Relaxed structures: amorphous In41Sn37Al22 oxide

A learned potential made each cell by melting and quenching, and DFT then relaxed it at 0 K.

A cell of the glass, with its volume free (Al8In16O64Sn14), relaxed in r2SCAN+rVV10:
102
Lattice="10.7656 0 0 0 10.7656 0 0 0 10.7656" pbc="T T T"
O 8.544 5.851 0.079
Sn 4.288 2.81 0.263
O 0.222 4.428 0.384
O 2.964 4.364 0.456
O 8.978 2.882 0.585
In 1.981 8.277 0.648
O 6.292 2.531 0.67
Sn 7.206 9.404 0.67
Sn 2.095 0.699 0.838
O 9.121 9.811 0.924
In 9.769 7.329 0.969
Al 10.694 2.514 1.067
Al 6.969 6.045 1.054
O 5.249 6.875 1.454
O 0.304 0.838 1.734
O 7.7 7.608 1.804
O 2.872 9.848 1.766
Sn 1.497 4.823 1.919
O 3.48 1.9 1.996
O 2.318 6.692 2.026
O 0.336 8.536 2.088
O 5.92 9.865 2.166
Sn 7.502 2.874 2.368
O 7.369 4.877 2.353
O 8.214 1.024 2.515
O 0.559 3.183 2.612
O 10.45 5.93 2.606
Al 4.243 9.796 2.782
In 10.046 10.276 2.942
In 4.13 6.27 3.187
O 3.012 4.447 3.287
O 5.942 2.181 3.588
In 6.662 8.279 3.578
In 0.776 7.31 3.848
O 4.437 8.326 3.79
O 8.906 3.28 3.913
In 8.765 5.408 3.957
O 8.42 9.437 3.989
Sn 3.949 2.057 4.084
O 3.825 0.011 4.211
In 7.188 0.497 4.228
O 5.477 5.32 4.41
Sn 0.046 2.66 4.575
O 0.031 0.72 4.66
O 0.13 9.011 4.814
O 2.219 2.679 4.927
O 2.405 6.481 4.862
Al 2.344 4.549 4.953
O 7.495 7.018 4.952
O 0.573 4.548 5.145
O 10.015 6.603 5.273
O 6.21 9.725 5.265
In 9.042 8.404 5.83
Sn 4.352 9.332 5.755
O 4.599 1.921 6.013
O 7.987 0.888 6.051
O 8.211 4.761 6.089
Sn 6.253 5.887 6.127
In 0.906 10.251 6.228
O 3.379 4.799 6.362
O 4.804 7.385 6.423
O 10.113 2.885 6.617
O 2.581 8.834 6.601
In 7.869 2.808 6.739
Sn 10.171 5.133 6.801
Sn 2.935 6.753 6.882
O 5.918 4.126 7.129
Sn 4.05 3.188 7.387
O 7.81 8.809 7.474
In 6.782 10.588 7.509
O 1.064 6.373 7.585
O 4.739 10.158 7.571
O 1.749 0.674 7.655
O 10.705 9.132 7.801
O 9.302 6.627 7.894
O 6.714 1.771 8.183
O 6.654 6.271 8.153
O 2.275 3.38 8.299
In 0.511 2.239 8.389
Al 10.695 7.517 8.602
O 10.487 4.345 8.747
Al 7.885 7.5 8.712
O 3.539 6.162 8.816
In 3.102 10.275 8.825
Al 6.329 4.598 8.882
O 9.461 1.228 9.085
O 4.891 3.437 9.224
O 7.927 3.815 9.172
In 1.736 5.034 9.501
O 9.294 8.176 9.747
In 10.06 10.145 9.734
Sn 7.665 1.882 9.941
O 6.627 8.026 10.031
O 7.053 10.736 9.991
O 0.803 6.996 10.15
Sn 4.841 7.005 10.147
O 3.664 8.597 10.119
Al 9.359 4.433 10.2
O 1.364 10.022 10.245
O 3.637 1.026 10.277
O 1.05 2.091 10.506
O 5.962 5.332 10.476

A cell of the glass, with its volume free (Al9In15O64Sn14), relaxed in r2SCAN+rVV10:
102
Lattice="10.8257 0 0 0 10.8257 0 0 0 10.8257" pbc="T T T"
O 1.075 2.112 0.031
O 6.305 2.487 0.05
Al 4.036 5.888 0.143
O 8.556 0.166 0.229
O 3.444 4.137 0.178
O 1.059 9.957 0.259
In 8.309 7.06 0.497
Sn 2.296 0.718 0.78
O 7.665 5.084 0.922
O 9.133 2.553 0.954
Sn 1.683 7.922 1.014
O 3.873 10.237 0.998
O 2.284 6.048 1.172
Sn 7.3 1.306 1.383
O 5.079 6.389 1.443
O 9.942 6.379 1.675
In 10.14 10.237 1.659
Sn 2.42 4.176 1.934
In 9.43 4.378 1.921
O 8.571 8.506 2.077
O 2.959 2.179 2.163
O 6.217 10.535 2.203
O 1.06 0.443 2.458
O 3.198 8.35 2.493
O 0.472 8.503 2.549
Al 4.596 9.722 2.591
O 0.609 4.037 2.705
O 8.664 0.404 2.909
O 6.617 2.423 2.895
Al 9.851 7.549 3.101
Sn 4.662 6.665 3.33
O 3.694 4.757 3.361
O 5.681 8.488 3.445
Sn 7.501 9.486 3.493
O 3.733 10.7 3.766
Sn 2.153 1.348 3.902
O 8.874 3.849 3.878
O 6.272 5.589 4.023
In 5.354 3.664 4.204
In 8.169 1.924 4.294
In 2.174 9.007 4.298
O 9.789 6.334 4.435
O 9.246 8.831 4.381
In 10.748 4.373 4.76
O 3.725 2.21 4.945
O 3.59 7.359 4.922
O 1.13 2.651 5.126
In 7.934 5.592 5.239
O 6.919 10.489 5.17
O 1.456 10.8 5.217
In 5.059 0.568 5.391
O 0.81 7.949 5.382
O 6.531 2.442 5.543
Al 9.869 8.072 5.939
O 4.511 4.501 6.023
O 1.47 5.093 5.989
O 9.138 1.438 6.081
Sn 2.763 3.539 6.284
O 8.146 7.479 6.263
O 3.859 9.715 6.274
O 9.308 4.327 6.473
Al 1.316 6.738 6.535
Al 4.032 7.957 6.515
In 0.21 0.818 6.663
In 8.054 10.551 6.949
O 9.919 9.603 6.992
In 7.697 3.035 7.216
O 6.872 5.194 7.152
O 4.765 1.11 7.416
O 10.585 6.925 7.372
O 5.215 7.043 7.396
O 2.006 1.846 7.496
O 2.664 7.302 7.478
Al 5.03 4.98 7.712
Sn 3.12 0.117 7.859
Sn 7.111 7.194 7.914
O 3.252 4.355 8.104
O 1.623 9.706 8.179
O 7.396 1.194 8.254
In 9.852 5.235 8.308
O 7.286 9.167 8.353
O 5.836 3.417 8.501
O 10.304 0.785 8.741
O 3.965 9.353 8.833
Al 2.492 8.21 8.964
In 10.646 9.397 9.082
Sn 5.615 1.521 9.199
O 8.538 3.553 9.181
O 0.294 3.893 9.229
O 8.174 6.195 9.307
In 2.314 3.176 9.468
O 5.306 5.607 9.616
O 3.482 1.247 9.777
O 1.045 7.692 9.892
Sn 10.013 2.3 9.986
Sn 6.845 4.356 10.119
Al 7.673 9.703 10.079
O 6.105 10.697 10.231
O 9.178 8.717 10.253
O 3.509 7.587 10.425
Sn 4.904 9.087 10.528
O 6.67 8.305 10.763

A cell of the glass, with its volume free (Al8In16O64Sn14), relaxed in r2SCAN+rVV10:
102
Lattice="10.9572 0 0 0 10.9572 0 0 0 10.9572" pbc="T T T"
Al 10.827 4.331 0.139
In 7.762 1.936 0.157
O 1.604 4.661 0.342
O 5.467 7.312 0.254
O 9.098 0.137 0.576
Sn 4.65 0.7 0.671
O 6.832 4.816 0.762
O 2.322 7.387 0.782
Sn 0.032 0.565 0.964
O 5.517 2.488 1.073
In 8.262 9.279 1.242
O 4.147 5.217 1.283
O 10.289 8.518 1.325
O 9.881 4.377 1.629
O 4.461 9.878 1.567
Al 2.328 5.448 1.751
Sn 6.084 6.26 1.89
In 2.597 9.021 2.002
In 9.803 6.516 2.051
O 7.815 7.353 2.056
O 3.399 1.608 2.216
O 8.259 2.122 2.18
O 1.352 10.655 2.227
O 0.905 6.186 2.544
O 6.965 10.547 2.552
O 0.09 1.913 2.695
Al 9.628 3.064 2.784
In 4.592 3.287 2.87
O 2.738 4.34 3.19
O 5.196 7.516 3.209
Al 7.415 1.139 3.393
Sn 1.891 1.199 3.467
O 5.815 4.881 3.55
Sn 5.545 9.463 3.47
O 2.547 8.212 3.841
O 6.077 2.148 3.998
O 9.787 7.082 4.158
O 8.991 3.726 4.288
In 0.941 7.036 4.443
O 4.11 10.425 4.352
O 8.532 0.764 4.648
Al 2.264 4.243 4.891
O 1.537 10.858 4.946
O 2.131 2.475 5.034
In 7.009 3.707 5.091
In 5.34 6.325 5.072
O 6.611 9.103 5.17
O 0.822 5.105 5.283
O 7.466 6.058 5.287
In 9.702 5.276 5.479
Sn 2.841 9.333 5.538
In 8.343 7.956 5.632
O 3.681 4.993 5.688
O 4.343 7.85 6.071
O 1.331 8.155 6.156
Sn 8.733 0.784 6.567
In 1.305 1.199 6.553
O 9.366 9.672 6.59
O 10.384 2.022 6.831
O 10.031 7.095 6.783
O 6.032 4.57 6.87
O 7.434 2.356 6.956
Sn 5.552 9.121 7.07
Al 10.932 8.749 7.162
O 3.731 10.22 7.192
O 9.247 4.508 7.338
O 0.839 10.276 7.467
O 6.86 10.655 7.505
Sn 4.099 4.538 7.604
O 7.245 8.012 7.638
O 4.38 2.284 7.658
O 2.318 3.57 7.881
Sn 7.545 4.053 8.266
In 5.923 1.236 8.449
O 9.111 0.653 8.645
In 9.919 6.106 8.639
O 1.466 1.43 8.701
In 8.532 9.605 8.695
O 2.799 5.818 8.77
Al 3.09 2.164 8.866
Sn 10.462 2.262 8.888
O 5.019 8.425 8.911
O 10.311 8.378 8.916
In 2.271 10.266 8.946
O 5.255 5.496 9.197
O 7.934 5.801 9.249
O 0.202 4.23 9.262
O 1.99 8.27 9.296
O 6.323 3.026 9.519
Al 1.998 4.458 9.518
Sn 6.58 7.227 9.506
O 8.826 3.145 9.73
O 3.668 0.683 9.867
In 3.644 7.231 10.019
O 3.455 3.398 10.084
O 7.778 8.642 10.308
O 6.352 0.462 10.483
Sn 0.472 8.15 10.647
O 10.501 6.253 10.711
O 0.92 10.213 10.667
Sn 5.189 4.169 10.79
O 0.023 2.296 10.909

A cell of the glass, with its volume free (Al9In15O64Sn14), relaxed in r2SCAN+rVV10:
102
Lattice="10.9025 0 0 0 10.9025 0 0 0 10.9025" pbc="T T T"
O 3.889 0.442 0.018
Al 2.269 5.153 0.016
O 9.37 2.184 0.11
O 4.03 8.225 0.188
O 1.148 9.415 0.193
In 1.763 0.364 0.735
In 7.92 0.375 0.71
O 1.547 3.648 0.699
O 1.241 6.456 0.657
O 6.732 9.509 0.714
O 7.268 3.381 0.766
Sn 5.579 4.465 0.844
O 9.662 4.859 0.934
O 3.731 5.275 1.071
Sn 4.87 9.877 1.238
Al 4.343 1.915 1.31
Sn 2.105 8.111 1.31
Al 8.941 3.434 1.584
O 8.334 7.524 1.823
O 5.658 0.81 1.858
In 10.314 6.415 1.973
O 2.706 1.724 2.114
O 3.015 9.91 2.132
O 6.033 5.814 2.324
O 10.416 2.794 2.537
O 4.96 3.271 2.485
O 0.559 0.288 2.585
O 8.391 0.997 2.582
O 0.395 8.128 2.636
Sn 1.447 3.31 2.673
O 3.117 7.365 2.825
O 5.526 8.977 3.013
Al 10.049 1.164 3.18
O 8.012 3.691 3.189
In 4.124 5.603 3.227
Sn 6.761 7.426 3.183
In 6.562 2.088 3.347
O 2.24 4.87 3.641
Al 2.12 0.602 3.698
O 10.516 5.398 3.933
In 3.55 8.93 4.081
Al 0.285 8.971 4.168
O 3.811 0.568 4.3
O 1.443 2.172 4.359
O 8.21 6.821 4.446
O 1.679 9.952 4.584
Sn 8.625 4.857 4.675
O 5.407 6.786 4.665
O 10.009 1.325 4.918
O 9.716 9.686 4.893
Sn 1.253 5.919 5.175
O 6.332 1.548 5.332
O 2.872 7.256 5.478
O 0.251 7.693 5.454
Al 0.187 2.703 5.62
O 9.501 3.568 5.847
O 6.918 4.345 5.775
O 4.406 9.4 5.875
Sn 4.71 0.495 6.044
In 9.009 8.022 6.044
O 1.175 4.104 6.119
Sn 10.176 0.051 6.485
Sn 5.292 7.685 6.459
In 7.793 2.569 6.648
O 3.902 4.369 6.587
O 7.056 8.617 6.557
Al 5.57 4.394 6.945
O 0.346 1.721 7.093
In 2.049 8.365 7.114
O 9.261 6.32 7.228
O 1.416 6.206 7.282
O 8.573 0.868 7.46
O 3.394 1.127 7.474
O 1.141 10.305 7.49
O 5.83 6.039 7.649
O 5.671 0.085 7.745
O 9.466 9.394 7.707
Sn 2.365 4.461 7.809
O 4.016 7.994 8.032
Al 1.715 1.162 8.072
O 6.055 3.052 8.056
In 7.426 10.075 8.24
O 8.64 4.017 8.53
Sn 10.729 6.395 8.62
In 7.694 5.887 8.651
O 2.089 2.79 8.85
O 0.871 8.018 8.875
In 4.816 1.458 9.132
O 6.72 8.107 9.275
O 0.742 4.848 9.418
O 3.27 5.536 9.432
In 10.856 9.764 9.413
Sn 4.729 7.009 9.605
O 0.835 0.848 9.746
In 7.658 2.751 9.721
O 6.902 0.839 9.869
O 9.181 6.853 9.893
In 0.174 2.961 10.097
O 6.196 5.786 10.32
O 9.033 9.821 10.458
O 4.713 2.88 10.738
Sn 7.98 8.141 10.861

A cell of the glass, with its volume free (Al8In16O64Sn14), relaxed in r2SCAN+rVV10:
102
Lattice="10.9951 0 0 0 10.9951 0 0 0 10.9951" pbc="T T T"
In 3.667 2.346 0.037
O 2.72 6.362 0.058
Sn 9.072 2.137 0.216
Sn 10.271 7.125 0.545
Al 3.548 9.958 0.483
O 5.507 3.115 0.751
Sn 0.389 10.21 1.021
O 7.452 1.155 1.101
O 2.131 9.077 1.098
O 2.473 3.575 1.181
O 9.915 0.621 1.268
Al 7.551 7.02 1.444
O 4.591 7.401 1.351
O 6.91 5.398 1.627
O 9.593 3.276 1.895
Sn 2.607 7.044 1.944
O 4.584 10.346 1.853
O 7.125 8.613 2.049
O 0.61 7.041 2.082
O 1.335 0.508 2.191
Sn 6.018 1.817 2.323
O 9.102 6.686 2.307
O 10.087 9.241 2.425
In 8.383 10.526 2.406
O 4.016 1.905 2.505
Al 2.945 3.561 2.842
Sn 5.237 8.764 2.754
In 10.86 1.956 2.921
In 8.773 4.704 3.179
O 2.577 5.383 3.193
O 7.054 3.198 3.484
O 3.454 7.927 3.549
O 6.74 0.334 3.584
In 2.627 0.796 3.743
O 1.645 2.702 3.685
Sn 10.379 7.685 3.732
O 9.559 0.649 3.981
O 4.106 3.726 4.226
O 10.443 5.822 4.453
O 5.818 8.79 4.638
In 5.932 4.536 4.664
O 0.756 8.887 4.654
O 9.5 3.4 4.812
O 7.635 5.904 4.834
O 3.647 10.321 4.76
In 8.065 1.812 5.022
O 9.153 8.694 5.034
Sn 2.963 5.073 5.232
Sn 2.629 8.599 5.189
O 1.337 0.508 5.466
In 10.365 10.467 5.623
In 5.533 10.758 5.586
O 6.058 1.747 5.715
Al 10.562 4.538 5.673
O 4.734 6.019 5.687
In 7.35 8.135 5.803
O 1.276 4.179 5.94
O 2.097 6.767 6.002
Al 7.929 5.389 6.539
O 8.728 0.522 6.551
O 6.702 4.152 6.645
O 3.696 3.841 6.952
O 9.55 5.122 7.077
O 6.589 9.688 7.087
O 2.684 8.994 7.164
Sn 2.156 10.975 7.201
O 4.145 0.413 7.334
In 5.429 2.524 7.537
O 7.183 6.75 7.463
O 0.221 10.415 7.613
O 10.863 2.805 7.846
Sn 1.876 3.406 7.785
In 5.17 5.57 7.75
Sn 1.94 7.077 8.015
Sn 7.966 10.908 8.32
O 1.842 1.468 8.43
O 9.084 9.159 8.41
O 1.17 5.23 8.485
O 6.408 1.161 8.718
O 3.763 6.752 8.669
In 9.995 4.314 9.017
O 0.585 7.907 9.043
Al 0.092 1.385 9.13
O 5.583 4.024 9.081
Al 10.743 9.449 9.112
In 5.051 10.515 9.065
In 7.506 7.946 9.242
O 9.262 1.045 9.42
O 2.884 3.542 9.549
O 6.882 9.805 9.789
O 5.898 6.478 10.087
O 0.596 10.835 10.052
O 8.256 3.781 10.222
O 4.141 8.923 10.16
O 10.94 2.728 10.412
Al 4.254 7.178 10.434
O 3.718 0.42 10.499
In 1.552 4.627 10.702
O 10.65 5.415 10.728
Sn 6.483 4.588 10.787
O 8.352 6.989 10.852
O 10.245 8.953 10.866

A cell of the glass, with its volume free (Al8In16O64Sn14), relaxed in r2SCAN+rVV10:
102
Lattice="10.9389 0 0 0 10.9389 0 0 0 10.9389" pbc="T T T"
Sn 4.092 5.238 0.04
O 7.356 7.343 0.2
Sn 0.279 10.05 0.22
O 8.149 4.07 0.321
In 0.879 6.193 0.397
Sn 9.392 2.472 0.727
O 5.301 1.464 0.751
Sn 3.846 10.834 0.875
In 6.97 0.251 1.005
In 1.548 2.645 1.003
O 0.035 0.987 1.101
O 2.416 4.646 1.162
Sn 8.876 8.21 1.159
O 2.096 9.871 1.159
O 5.277 4.291 1.292
In 5.684 8.079 1.283
O 9.957 6.551 1.381
O 3.983 6.887 1.377
O 10.782 3.6 1.624
Al 7.022 4.554 1.574
O 3.073 1.544 1.898
O 10.323 9.465 1.945
O 7.407 9.42 2.023
O 8.46 1.294 2.259
O 4.482 9.536 2.329
Sn 4.86 2.552 2.413
O 7.24 5.982 2.53
In 2.763 8.29 2.468
O 1.298 6.668 2.601
O 6.819 3.313 2.845
In 10.291 0.408 3.108
In 2.479 4.972 3.316
O 5.831 0.993 3.433
Sn 10.355 6.643 3.402
O 8.811 7.899 3.392
O 3.806 3.458 3.785
Al 7.867 9.322 3.762
Sn 7.628 2.024 4.15
O 9.508 5.032 4.214
O 2.394 9.023 4.303
O 9.605 2.214 4.364
Sn 7.443 5.56 4.469
O 8.719 10.662 4.489
O 6.362 9.349 4.605
O 3.168 6.354 4.669
O 0.466 0.12 4.808
O 1.317 3.809 4.752
O 5.751 6.51 4.847
O 3.334 0.715 5.069
Sn 5.25 0.051 5.194
O 10.911 7.197 5.241
Al 2.04 10.454 5.222
O 7.496 3.788 5.421
Sn 10.435 3.573 5.552
In 3.024 2.872 5.806
In 1.919 7.623 5.816
O 6.684 1.332 5.852
Al 4.433 5.917 5.91
O 8.096 6.944 5.882
O 4.61 4.223 6.171
In 9.825 0.02 6.304
In 6.369 8.122 6.308
O 1.76 9.585 6.735
O 10.567 1.923 6.847
O 5.064 9.778 6.763
In 6.091 3.096 6.982
Sn 9.739 6.962 6.99
O 10.261 4.909 7.097
O 2.966 6.238 7.176
O 4.184 1.915 7.327
O 9.584 8.972 7.342
O 5.323 6.716 7.355
O 1.741 3.47 7.493
O 0.669 7.157 7.797
O 8.542 0.23 8.062
Sn 1.416 5.276 8.214
O 7.663 3.141 8.319
Al 4.039 6.859 8.588
O 7.035 8.701 8.578
In 0.698 1.905 8.66
O 8.422 6.37 8.666
In 1.619 8.975 8.703
Al 8.636 9.547 8.736
In 5.135 10.023 8.837
O 3.624 8.527 8.881
O 5.996 1.059 8.966
Al 7.715 1.502 8.962
In 9.084 4.455 9.208
Sn 4.141 2.059 9.326
O 0.608 10.766 9.288
Al 6.968 7.091 9.413
O 4.677 3.918 9.546
O 10.04 2.648 9.731
O 0.126 5.138 9.738
O 2.721 6.022 9.685
O 3.522 0.199 9.823
O 5.327 6.539 9.875
O 2.209 2.5 9.992
O 9.228 9.383 10.414
O 0.808 8.169 10.509
O 8.179 1.184 10.623
O 5.598 9.797 10.926
